Relaxed crystal structures

Li4TaO5 (I4/m), relaxed in PBEsol:
{"group": "I4/m", "cell": {"a": 6.623, "c": 4.066}, "sites": [["Li", "8h", 0.1876, 0.4145, 0], ["Ta", "2a", 0, 0, 0], ["O", "2b", 0, 0, 0.5], ["O", "8h", 0.0886, 0.7172, 0]]}

K4Ta3O10 (I4/mmm), relaxed in r2SCAN:
{"group": "I4/mmm", "cell": {"a": 3.991, "c": 29.833}, "sites": [["K", "4e", 0, 0, 0.2921], ["K", "4e", 0, 0, 0.4315], ["Ta", "2a", 0, 0, 0], ["Ta", "4e", 0, 0, 0.1388], ["O", "4c", 0, 0.5, 0], ["O", "4e", 0, 0, 0.066], ["O", "4e", 0, 0, 0.2006], ["O", "8g", 0, 0.5, 0.1339]]}

Nd5Ta2O12 (C2/m), relaxed in r2SCAN:
{"group": "C2/m", "cell": {"a": 12.803, "b": 6.024, "c": 7.671, "beta": 107.37}, "sites": [["Nd", "2a", 0, 0, 0], ["Nd", "4i", 0.3046, 0, 0.1391], ["Nd", "4i", 0.3069, 0, 0.6696], ["Ta", "4h", 0, 0.2406, 0.5], ["O", "4i", 0.0008, 0, 0.6854], ["O", "4i", 0.499, 0, 0.6825], ["O", "8j", 0.1551, 0.25, 0.0772], ["O", "8j", 0.1598, 0.2632, 0.5797]]}
